Relaxed surfaces of NiTi11O24 (Pmma)

Miller indices refer to the conventional cell with roughly a = 6.5 Å, b = 8.8 Å, c = 12.9 Å. A slab's termination, or an adsorbate's site, needn't be the most stable one. Unless it was free, the lattice is the bulk crystal's, which may come from another functional.

A (001) slab with H2O added as an adsorbate (2 H, 2 Ni, 49 O and 22 Ti atoms), relaxed in r2SCAN with the first 21 atoms held:
75
Lattice="6.473 0 0 0 8.8393 0 0 0 27.0737" pbc="T T F"
O 4.849 0.001 6.055
O 4.851 2.922 6.079
O 4.849 5.919 6.079
Ti 4.861 1.444 7.141
Ti 4.848 4.42 7.123
Ti 4.837 7.397 7.141
O 0.393 4.412 7.235
O 2.834 4.428 7.235
O 0.415 1.43 7.279
O 2.819 1.422 7.283
O 0.408 7.419 7.282
O 2.812 7.411 7.28
Ni 1.614 0.001 7.508
Ti 1.633 2.931 7.602
Ti 1.59 5.91 7.602
O 4.851 0.001 8.611
O 4.847 2.956 8.612
O 4.853 5.885 8.612
O 1.612 0.001 9.302
O 1.618 2.972 9.378
O 1.608 5.87 9.377
Ti 4.85 2.941 10.425
Ti 4.846 5.896 10.425
Ti 4.851 8.838 10.423
O 3.58 1.468 10.615
O 6.121 1.473 10.617
O 3.574 4.418 10.644
O 3.578 7.366 10.61
O 6.12 7.368 10.621
Ti 1.616 1.462 10.725
O 6.125 4.42 10.653
Ti 1.611 7.37 10.728
Ti 1.612 4.416 10.842
O 1.618 2.915 11.922
O 1.623 5.922 11.924
O 1.616 8.838 11.872
O 4.831 2.906 12.633
O 4.832 5.934 12.633
O 4.836 8.835 12.693
Ti 4.847 4.422 13.678
Ti 4.832 1.447 13.853
O 0.339 1.474 13.918
O 0.337 4.419 13.888
O 2.876 4.417 13.925
O 0.337 7.358 13.932
Ti 4.835 7.393 13.865
O 2.869 1.472 13.967
O 2.869 7.373 13.966
Ti 1.583 0.002 14.135
Ti 1.601 2.945 14.125
Ti 1.607 5.895 14.125
O 4.876 2.977 15.164
O 4.854 5.847 15.165
O 4.874 0.002 15.283
O 1.527 0.01 15.953
O 1.559 2.951 15.955
O 1.577 5.881 15.952
Ti 4.848 2.944 16.929
Ti 4.803 5.904 16.934
Ni 4.788 8.832 17.138
O 3.595 1.48 17.191
O 3.582 7.371 17.159
O 3.602 4.401 17.31
O 6.05 4.428 17.339
O 6.017 7.379 17.295
O 6.01 1.442 17.377
Ti 1.58 1.459 17.394
Ti 1.58 4.419 17.434
Ti 1.547 7.376 17.389
O 1.593 2.915 18.489
O 1.595 5.919 18.48
O 1.725 8.835 18.507
H 3.555 0.038 19.143
O 4.534 8.768 19.064
H 4.948 0.735 19.407

A (001) slab with H2O added as an adsorbate (2 H, 2 Ni, 49 O and 22 Ti atoms), relaxed in r2SCAN with the first 21 atoms held:
75
Lattice="6.473 0 0 0 8.8393 0 0 0 27.0737" pbc="T T F"
O 4.849 0.001 6.055
O 4.851 2.922 6.079
O 4.849 5.919 6.079
Ti 4.861 1.444 7.141
Ti 4.848 4.42 7.123
Ti 4.837 7.397 7.141
O 0.393 4.412 7.235
O 2.834 4.428 7.235
O 0.415 1.43 7.279
O 2.819 1.422 7.283
O 0.408 7.419 7.282
O 2.812 7.411 7.28
Ni 1.614 0.001 7.508
Ti 1.633 2.931 7.602
Ti 1.59 5.91 7.602
O 4.851 0.001 8.611
O 4.847 2.956 8.612
O 4.853 5.885 8.612
O 1.612 0.001 9.302
O 1.618 2.972 9.378
O 1.608 5.87 9.377
Ti 4.849 0.003 10.424
Ti 4.852 2.946 10.422
Ti 4.849 5.895 10.425
O 3.58 1.473 10.622
O 6.12 1.477 10.614
O 3.574 4.418 10.648
O 6.125 4.42 10.642
O 3.579 7.365 10.622
O 6.118 7.371 10.621
Ti 1.615 1.469 10.727
Ti 1.611 7.374 10.727
Ti 1.613 4.42 10.842
O 1.61 0.002 11.871
O 1.607 2.919 11.923
O 1.61 5.922 11.922
O 4.867 5.906 12.639
O 4.861 0.016 12.691
O 4.862 2.921 12.656
Ti 4.858 4.404 13.752
Ti 4.862 7.373 13.796
O 2.888 1.478 13.931
Ti 4.867 1.481 13.868
O 0.35 4.422 13.935
O 2.893 4.424 13.906
O 2.886 7.37 13.913
O 0.357 1.471 13.957
O 0.353 7.368 13.95
Ti 1.633 0.001 14.119
Ti 1.628 2.946 14.133
Ti 1.624 5.899 14.128
O 4.852 2.967 15.222
O 4.832 5.888 15.176
O 4.826 8.831 15.243
O 1.661 2.957 15.948
O 1.655 5.897 15.949
O 1.66 8.835 15.944
Ti 4.848 5.918 16.942
Ni 4.874 8.833 17.028
Ti 4.897 2.941 17.056
O 6.093 1.381 17.182
O 6.108 4.476 17.244
O 3.674 1.422 17.31
O 3.636 4.425 17.331
O 3.661 7.425 17.306
O 6.071 7.416 17.252
Ti 1.651 1.44 17.378
Ti 1.644 4.442 17.412
Ti 1.635 7.402 17.408
O 1.612 0.017 18.496
O 1.518 2.923 18.481
O 1.617 5.923 18.479
H 6.252 2.944 19.302
O 5.274 2.961 19.266
H 4.967 2.176 19.731

A (001) slab with H2O added as an adsorbate (2 H, 2 Ni, 49 O and 22 Ti atoms), relaxed in r2SCAN with the first 21 atoms held:
75
Lattice="6.473 0 0 0 8.8393 0 0 0 27.0737" pbc="T T F"
O 4.849 0.001 6.055
O 4.851 2.922 6.079
O 4.849 5.919 6.079
Ti 4.861 1.444 7.141
Ti 4.848 4.42 7.123
Ti 4.837 7.397 7.141
O 0.393 4.412 7.235
O 2.834 4.428 7.235
O 0.415 1.43 7.279
O 2.819 1.422 7.283
O 0.408 7.419 7.282
O 2.812 7.411 7.28
Ni 1.614 0.001 7.508
Ti 1.633 2.931 7.602
Ti 1.59 5.91 7.602
O 4.851 0.001 8.611
O 4.847 2.956 8.612
O 4.853 5.885 8.612
O 1.612 0.001 9.302
O 1.618 2.972 9.378
O 1.608 5.87 9.377
Ti 4.847 0.002 10.428
Ti 4.85 2.946 10.431
Ti 4.845 5.899 10.43
O 3.575 1.47 10.609
O 6.123 1.475 10.614
O 3.568 4.419 10.634
O 6.129 4.421 10.644
O 3.574 7.365 10.604
O 6.122 7.369 10.617
Ti 1.613 1.457 10.717
Ti 1.608 7.373 10.723
Ti 1.612 4.417 10.828
O 1.616 0 11.87
O 1.616 2.92 11.926
O 1.621 5.92 11.927
O 4.831 2.922 12.624
O 4.833 5.922 12.627
O 4.833 8.837 12.657
Ti 4.844 4.419 13.672
Ti 4.834 1.416 13.865
O 0.344 1.478 13.908
O 0.343 4.42 13.893
O 2.868 4.419 13.924
O 0.342 7.356 13.918
Ti 4.835 7.416 13.873
O 2.862 1.478 13.952
O 2.861 7.368 13.952
Ti 1.586 0.001 14.128
Ti 1.601 2.945 14.064
Ti 1.605 5.896 14.078
O 4.857 0.007 15.215
O 4.87 2.971 15.169
O 4.851 5.866 15.173
O 1.535 0.006 15.946
O 1.567 2.948 15.947
O 1.577 5.892 15.951
Ti 4.831 2.936 16.938
Ti 4.798 5.926 16.944
Ni 4.802 0.003 17.2
O 3.586 1.473 17.193
O 3.577 7.382 17.187
O 6.036 1.444 17.339
Ti 1.586 1.542 17.298
O 3.596 4.41 17.298
O 6.054 4.428 17.334
Ti 1.551 7.308 17.312
O 6.048 7.388 17.28
Ti 1.567 4.425 17.431
O 1.599 2.914 18.47
O 1.6 5.927 18.471
O 1.713 0.005 18.563
O 4.643 8.781 18.999
H 2.543 0.013 19.075
H 5.357 0.509 19.322

A (001) slab with H2O added as an adsorbate (2 H, 2 Ni, 49 O and 22 Ti atoms), relaxed in r2SCAN with the first 21 atoms held:
75
Lattice="6.473 0 0 0 8.8393 0 0 0 27.0737" pbc="T T F"
O 4.849 0.001 6.055
O 4.851 2.922 6.079
O 4.849 5.919 6.079
Ti 4.861 1.444 7.141
Ti 4.848 4.42 7.123
Ti 4.837 7.397 7.141
O 0.393 4.412 7.235
O 2.834 4.428 7.235
O 0.415 1.43 7.279
O 2.819 1.422 7.283
O 0.408 7.419 7.282
O 2.812 7.411 7.28
Ni 1.614 0.001 7.508
Ti 1.633 2.931 7.602
Ti 1.59 5.91 7.602
O 4.851 0.001 8.611
O 4.847 2.956 8.612
O 4.853 5.885 8.612
O 1.612 0.001 9.302
O 1.618 2.972 9.378
O 1.608 5.87 9.377
Ti 4.85 0.008 10.436
Ti 4.855 2.948 10.428
Ti 4.848 5.893 10.434
O 3.575 1.474 10.614
O 6.124 1.477 10.606
O 3.569 4.417 10.638
O 6.13 4.418 10.631
O 3.575 7.366 10.614
O 6.123 7.372 10.614
Ti 1.617 1.475 10.72
Ti 1.61 7.377 10.705
Ti 1.614 4.419 10.835
O 1.61 0.001 11.871
O 1.607 2.919 11.919
O 1.609 5.924 11.917
O 4.86 2.925 12.64
O 4.867 5.893 12.615
O 4.857 0.022 12.669
Ti 4.866 7.368 13.72
Ti 4.85 4.356 13.797
O 0.366 1.467 13.939
O 2.876 1.476 13.91
Ti 4.879 1.523 13.93
O 0.359 4.429 13.918
O 2.881 4.432 13.891
O 0.357 7.37 13.923
O 2.876 7.367 13.883
Ti 1.647 0 14.032
Ti 1.628 2.947 14.114
Ti 1.613 5.902 14.058
O 4.859 2.968 15.184
O 4.825 5.904 15.153
O 4.811 8.821 15.207
O 1.666 2.962 15.939
O 1.655 5.907 15.93
O 1.661 8.826 15.916
Ti 4.843 5.918 16.906
Ni 4.876 8.827 16.986
O 6.108 1.357 17.109
Ti 1.687 1.379 17.244
O 3.664 1.42 17.236
O 6.117 4.491 17.201
O 6.074 7.419 17.222
Ti 4.955 2.938 17.291
O 3.613 4.437 17.303
Ti 1.668 4.528 17.301
O 3.654 7.425 17.284
Ti 1.633 7.41 17.388
O 1.619 0.042 18.454
O 1.481 2.927 18.498
O 1.601 5.92 18.453
H 0.677 2.92 19.059
O 5.217 2.917 19.138
H 4.809 2.242 19.692

A (001) slab with H2O added as an adsorbate (2 H, 2 Ni, 49 O and 22 Ti atoms), relaxed in r2SCAN with the first 21 atoms held:
75
Lattice="6.473 0 0 0 8.8393 0 0 0 27.0737" pbc="T T F"
O 4.849 0.001 6.055
O 4.851 2.922 6.079
O 4.849 5.919 6.079
Ti 4.861 1.444 7.141
Ti 4.848 4.42 7.123
Ti 4.837 7.397 7.141
O 0.393 4.412 7.235
O 2.834 4.428 7.235
O 0.415 1.43 7.279
O 2.819 1.422 7.283
O 0.408 7.419 7.282
O 2.812 7.411 7.28
Ni 1.614 0.001 7.508
Ti 1.633 2.931 7.602
Ti 1.59 5.91 7.602
O 4.851 0.001 8.611
O 4.847 2.956 8.612
O 4.853 5.885 8.612
O 1.612 0.001 9.302
O 1.618 2.972 9.378
O 1.608 5.87 9.377
Ti 4.849 0.001 10.422
Ti 4.853 2.943 10.425
Ti 4.848 5.898 10.425
O 3.579 1.471 10.621
O 6.121 1.474 10.609
O 6.126 4.422 10.644
O 3.578 7.366 10.619
O 6.119 7.372 10.615
Ti 1.614 1.467 10.728
O 3.574 4.42 10.654
Ti 1.609 7.376 10.727
Ti 1.612 4.421 10.842
O 1.609 0.002 11.872
O 1.601 2.918 11.925
O 1.606 5.924 11.924
O 4.872 2.904 12.636
O 4.873 5.932 12.635
O 4.868 0.003 12.694
Ti 4.854 4.417 13.679
Ti 4.866 1.444 13.864
O 2.891 1.481 13.925
O 0.351 4.422 13.933
O 2.89 4.42 13.884
O 2.888 7.364 13.911
Ti 4.871 7.393 13.857
O 0.359 1.465 13.974
O 0.359 7.367 13.974
Ti 1.622 2.944 14.124
Ti 1.629 5.894 14.121
Ti 1.649 8.837 14.137
O 4.839 2.988 15.168
O 4.82 5.859 15.166
O 4.823 8.832 15.283
O 1.667 2.956 15.953
O 1.683 5.889 15.955
O 1.726 8.829 15.952
Ti 4.904 2.93 16.935
Ti 4.865 5.892 16.931
Ni 4.933 0.005 17.138
O 6.135 1.468 17.138
O 6.125 7.356 17.168
O 3.697 1.456 17.317
O 3.661 4.41 17.347
O 6.11 4.436 17.304
Ti 1.693 1.463 17.393
Ti 1.66 4.418 17.432
Ti 1.665 7.375 17.388
O 3.709 7.398 17.392
O 1.483 0 18.506
O 1.638 2.919 18.482
O 1.645 5.922 18.485
O 5.235 0.071 19.049
H 6.228 8.838 19.078
H 4.868 8.09 19.408

A (001) slab with NH3 added as an adsorbate (3 H, 1 N, 2 Ni, 48 O and 22 Ti atoms), relaxed in r2SCAN with the first 21 atoms held:
76
Lattice="6.473 0 0 0 8.8393 0 0 0 27.0737" pbc="T T F"
O 4.849 0.001 6.055
O 4.851 2.922 6.079
O 4.849 5.919 6.079
Ti 4.861 1.444 7.141
Ti 4.848 4.42 7.123
Ti 4.837 7.397 7.141
O 0.393 4.412 7.235
O 2.834 4.428 7.235
O 0.415 1.43 7.279
O 2.819 1.422 7.283
O 0.408 7.419 7.282
O 2.812 7.411 7.28
Ni 1.614 0.001 7.508
Ti 1.633 2.931 7.602
Ti 1.59 5.91 7.602
O 4.851 0.001 8.611
O 4.847 2.956 8.612
O 4.853 5.885 8.612
O 1.612 0.001 9.302
O 1.618 2.972 9.378
O 1.608 5.87 9.377
Ti 4.854 0.007 10.425
Ti 4.852 2.949 10.422
Ti 4.851 5.898 10.426
O 3.58 1.475 10.619
O 6.12 1.479 10.615
O 3.574 4.419 10.645
O 6.125 4.422 10.644
O 3.58 7.369 10.619
O 6.118 7.373 10.623
Ti 1.619 1.474 10.73
Ti 1.616 7.379 10.725
Ti 1.615 4.425 10.843
O 1.612 0.004 11.871
O 1.611 2.921 11.925
O 1.615 5.924 11.921
O 4.852 5.904 12.635
O 4.85 0.017 12.69
O 4.848 2.918 12.654
Ti 4.852 4.399 13.752
Ti 4.852 7.374 13.787
O 0.349 1.469 13.947
O 2.878 1.474 13.948
Ti 4.852 1.486 13.877
O 0.343 4.418 13.92
O 2.884 4.422 13.922
O 0.347 7.365 13.933
O 2.879 7.367 13.931
Ti 1.614 2.941 14.134
Ti 1.614 5.895 14.128
Ti 1.614 8.835 14.124
O 4.852 2.968 15.218
O 4.851 5.885 15.17
O 4.85 8.827 15.242
O 1.611 5.893 15.95
O 1.61 8.829 15.949
O 1.605 2.956 15.953
Ti 4.836 5.921 16.932
Ni 4.848 8.828 17.029
Ti 4.884 2.934 17.073
O 3.639 1.391 17.236
O 6.062 1.398 17.259
O 3.617 4.456 17.294
O 6.082 4.452 17.322
O 3.641 7.416 17.28
O 6.053 7.414 17.29
Ti 1.634 1.439 17.388
Ti 1.625 4.433 17.412
Ti 1.6 7.4 17.411
O 1.616 0.009 18.506
O 1.656 2.922 18.485
O 1.612 5.918 18.485
N 4.671 2.872 19.333
H 3.669 2.83 19.514
H 5.114 2.054 19.735
H 5.053 3.69 19.793

A (001) slab with NH3 added as an adsorbate (3 H, 1 N, 2 Ni, 48 O and 22 Ti atoms), relaxed in r2SCAN with the first 21 atoms held:
76
Lattice="6.473 0 0 0 8.8393 0 0 0 27.0737" pbc="T T F"
O 4.849 0.001 6.055
O 4.851 2.922 6.079
O 4.849 5.919 6.079
Ti 4.861 1.444 7.141
Ti 4.848 4.42 7.123
Ti 4.837 7.397 7.141
O 0.393 4.412 7.235
O 2.834 4.428 7.235
O 0.415 1.43 7.279
O 2.819 1.422 7.283
O 0.408 7.419 7.282
O 2.812 7.411 7.28
Ni 1.614 0.001 7.508
Ti 1.633 2.931 7.602
Ti 1.59 5.91 7.602
O 4.851 0.001 8.611
O 4.847 2.956 8.612
O 4.853 5.885 8.612
O 1.612 0.001 9.302
O 1.618 2.972 9.378
O 1.608 5.87 9.377
Ti 4.852 0.001 10.428
Ti 4.856 2.944 10.431
Ti 4.846 5.897 10.43
O 3.576 1.473 10.614
O 6.125 1.476 10.603
O 3.569 4.42 10.642
O 6.132 4.422 10.632
O 3.575 7.365 10.611
O 6.124 7.369 10.609
Ti 1.619 1.463 10.721
Ti 1.61 7.378 10.721
Ti 1.613 4.421 10.828
O 1.611 0.001 11.871
O 1.605 2.921 11.93
O 1.61 5.919 11.929
O 4.868 0.001 12.639
O 4.869 2.926 12.619
O 4.869 5.917 12.62
Ti 4.855 4.421 13.66
Ti 4.86 1.408 13.864
O 2.886 1.484 13.915
O 0.36 4.422 13.934
O 2.886 4.423 13.9
O 2.885 7.364 13.912
Ti 4.87 7.431 13.864
O 0.369 1.473 13.954
O 0.368 7.367 13.955
Ti 1.643 0.003 14.134
Ti 1.618 2.946 14.074
Ti 1.63 5.898 14.076
O 4.843 0 15.189
O 4.844 2.965 15.169
O 4.837 5.875 15.168
O 1.703 0.002 15.959
O 1.662 2.938 15.958
O 1.668 5.903 15.957
Ti 4.896 2.933 16.93
Ti 4.882 5.912 16.931
Ni 4.92 0.003 17.243
O 6.125 1.48 17.212
O 6.124 7.36 17.211
Ti 1.676 1.529 17.327
O 3.652 4.419 17.339
O 6.108 4.43 17.29
Ti 1.671 7.31 17.328
O 3.68 1.446 17.37
Ti 1.666 4.418 17.429
O 3.678 7.407 17.37
O 1.638 2.922 18.482
O 1.64 5.92 18.481
O 1.45 0.002 18.565
H 0.529 0.004 18.96
N 5.185 0 19.095
H 4.636 0.801 19.413
H 4.646 8.03 19.406

A (001) slab with NH3 added as an adsorbate (3 H, 1 N, 2 Ni, 48 O and 22 Ti atoms), relaxed in r2SCAN with the first 21 atoms held:
76
Lattice="6.473 0 0 0 8.8393 0 0 0 27.0737" pbc="T T F"
O 4.849 0.001 6.055
O 4.851 2.922 6.079
O 4.849 5.919 6.079
Ti 4.861 1.444 7.141
Ti 4.848 4.42 7.123
Ti 4.837 7.397 7.141
O 0.393 4.412 7.235
O 2.834 4.428 7.235
O 0.415 1.43 7.279
O 2.819 1.422 7.283
O 0.408 7.419 7.282
O 2.812 7.411 7.28
Ni 1.614 0.001 7.508
Ti 1.633 2.931 7.602
Ti 1.59 5.91 7.602
O 4.851 0.001 8.611
O 4.847 2.956 8.612
O 4.853 5.885 8.612
O 1.612 0.001 9.302
O 1.618 2.972 9.378
O 1.608 5.87 9.377
Ti 4.844 0.002 10.414
Ti 4.846 2.949 10.417
Ti 4.845 5.896 10.417
O 3.572 1.475 10.606
O 6.128 1.479 10.609
O 3.566 4.421 10.63
O 6.133 4.423 10.635
O 3.569 7.364 10.6
O 6.128 7.369 10.609
Ti 1.609 1.456 10.677
Ti 1.607 7.397 10.658
Ti 1.609 4.418 10.836
O 1.616 0 11.903
O 1.616 2.922 11.938
O 1.617 5.92 11.942
O 4.84 2.948 12.614
O 4.842 5.909 12.615
O 4.837 8.837 12.59
Ti 4.846 4.435 13.655
Ti 4.837 1.395 13.81
O 0.351 1.475 13.913
O 2.867 1.473 13.937
O 0.343 4.417 13.924
O 2.873 4.424 13.942
O 0.351 7.364 13.913
O 2.863 7.37 13.942
Ti 4.845 7.45 13.858
Ti 1.611 5.898 14.009
Ti 1.598 8.837 13.974
Ti 1.602 2.947 14.058
O 4.867 0.015 15.099
O 4.857 2.954 15.181
O 4.849 5.906 15.189
O 1.58 8.825 15.94
O 1.607 2.922 15.962
O 1.559 5.89 15.953
Ti 4.758 3.008 16.916
Ti 4.801 5.979 16.952
Ti 1.785 1.364 17.185
O 3.661 1.455 17.327
O 3.568 4.412 17.295
Ti 1.529 4.538 17.263
O 3.593 7.374 17.336
Ni 4.831 8.801 17.281
O 6.039 4.404 17.356
O 6.037 7.364 17.397
O 6.062 1.459 17.511
Ti 1.555 7.398 17.452
O 1.618 0.05 18.476
H 6.181 1.639 18.485
O 1.57 5.863 18.492
O 1.59 2.906 18.553
N 0.636 2.694 19.591
H 0.388 3.622 19.928
H 1.159 2.228 20.33

A (001) slab with NH3 added as an adsorbate (3 H, 1 N, 2 Ni, 48 O and 22 Ti atoms), relaxed in r2SCAN with the first 21 atoms held:
76
Lattice="6.473 0 0 0 8.8393 0 0 0 27.0737" pbc="T T F"
O 4.849 0.001 6.055
O 4.851 2.922 6.079
O 4.849 5.919 6.079
Ti 4.861 1.444 7.141
Ti 4.848 4.42 7.123
Ti 4.837 7.397 7.141
O 0.393 4.412 7.235
O 2.834 4.428 7.235
O 0.415 1.43 7.279
O 2.819 1.422 7.283
O 0.408 7.419 7.282
O 2.812 7.411 7.28
Ni 1.614 0.001 7.508
Ti 1.633 2.931 7.602
Ti 1.59 5.91 7.602
O 4.851 0.001 8.611
O 4.847 2.956 8.612
O 4.853 5.885 8.612
O 1.612 0.001 9.302
O 1.618 2.972 9.378
O 1.608 5.87 9.377
Ti 4.847 0.003 10.422
Ti 4.851 2.945 10.426
Ti 4.845 5.9 10.426
O 3.579 1.47 10.618
O 6.122 1.474 10.611
O 3.573 4.419 10.65
O 6.127 4.421 10.645
O 3.577 7.366 10.613
O 6.121 7.371 10.615
Ti 1.613 1.463 10.726
Ti 1.606 7.372 10.728
Ti 1.61 4.418 10.841
O 1.612 0.001 11.874
O 1.607 2.917 11.925
O 1.611 5.922 11.926
O 4.859 2.908 12.629
O 4.859 5.934 12.63
O 4.858 0.001 12.678
Ti 4.852 4.425 13.661
Ti 4.853 1.435 13.858
O 2.883 1.478 13.937
O 0.347 4.42 13.923
O 2.886 4.42 13.903
O 2.881 7.368 13.933
Ti 4.859 7.414 13.867
O 0.355 1.469 13.956
O 0.354 7.366 13.961
Ti 1.614 2.944 14.121
Ti 1.623 5.892 14.122
Ti 1.626 8.838 14.133
O 4.849 2.98 15.164
O 4.837 5.861 15.164
O 4.84 8.838 15.261
O 1.635 2.95 15.957
O 1.644 5.886 15.958
O 1.659 8.837 15.959
Ti 4.889 2.946 16.921
Ti 4.846 5.896 16.924
Ni 4.882 0.001 17.17
O 6.09 1.467 17.244
O 6.087 7.363 17.248
O 3.668 1.47 17.324
O 3.643 4.412 17.337
O 6.09 4.432 17.318
O 3.664 7.383 17.327
Ti 1.651 1.47 17.395
Ti 1.637 4.429 17.431
Ti 1.624 7.388 17.395
O 1.57 0.005 18.518
O 1.626 2.926 18.492
O 1.63 5.921 18.492
N 5.013 0.004 19.067
H 6.015 0.018 19.272
H 4.534 0.831 19.411
H 4.558 8.006 19.415

A (001) slab (2 Ni, 48 O and 22 Ti atoms), relaxed in r2SCAN with the first 21 atoms held:
72
Lattice="6.473 0 0 0 8.8393 0 0 0 27.0737" pbc="T T F"
O 4.849 0.001 6.055
O 4.851 2.922 6.079
O 4.849 5.919 6.079
Ti 4.861 1.444 7.141
Ti 4.848 4.42 7.123
Ti 4.837 7.397 7.141
O 0.393 4.412 7.235
O 2.834 4.428 7.235
O 0.415 1.43 7.279
O 2.819 1.422 7.283
O 0.408 7.419 7.282
O 2.812 7.411 7.28
Ni 1.614 0.001 7.508
Ti 1.633 2.931 7.602
Ti 1.59 5.91 7.602
O 4.851 0.001 8.611
O 4.847 2.956 8.612
O 4.853 5.885 8.612
O 1.612 0.001 9.302
O 1.618 2.972 9.378
O 1.608 5.87 9.377
Ti 4.849 0.001 10.421
Ti 4.851 2.945 10.422
Ti 4.848 5.896 10.422
O 3.582 1.471 10.622
O 6.119 1.475 10.619
O 3.576 4.419 10.65
O 6.124 4.421 10.65
O 3.581 7.366 10.618
O 6.118 7.37 10.623
Ti 1.615 1.467 10.731
Ti 1.61 7.372 10.732
Ti 1.613 4.42 10.846
O 1.613 0.001 11.871
O 1.611 2.918 11.924
O 1.615 5.923 11.924
O 4.849 2.918 12.648
O 4.852 5.923 12.648
O 4.85 0.001 12.7
Ti 4.849 4.422 13.725
Ti 4.854 1.469 13.839
Ti 4.85 7.374 13.841
O 0.338 4.419 13.923
O 2.887 4.421 13.921
O 2.882 7.369 13.948
O 0.345 1.47 13.95
O 2.883 1.475 13.952
O 0.345 7.366 13.954
Ti 1.615 2.944 14.149
Ti 1.612 5.896 14.149
Ti 1.617 0 14.151
O 4.853 2.971 15.195
O 4.845 5.869 15.195
O 4.849 0 15.27
O 1.616 0 15.961
O 1.611 2.956 15.959
O 1.618 5.884 15.959
Ti 4.867 2.931 16.969
Ti 4.834 5.909 16.97
Ni 4.85 0.001 17.063
O 3.651 1.429 17.293
O 6.056 1.423 17.289
O 3.63 4.413 17.338
O 6.072 4.429 17.337
O 3.646 7.419 17.292
O 6.05 7.412 17.29
Ti 1.623 1.446 17.43
Ti 1.615 4.423 17.447
Ti 1.604 7.399 17.43
O 1.612 0.002 18.517
O 1.616 2.923 18.492
O 1.613 5.92 18.492
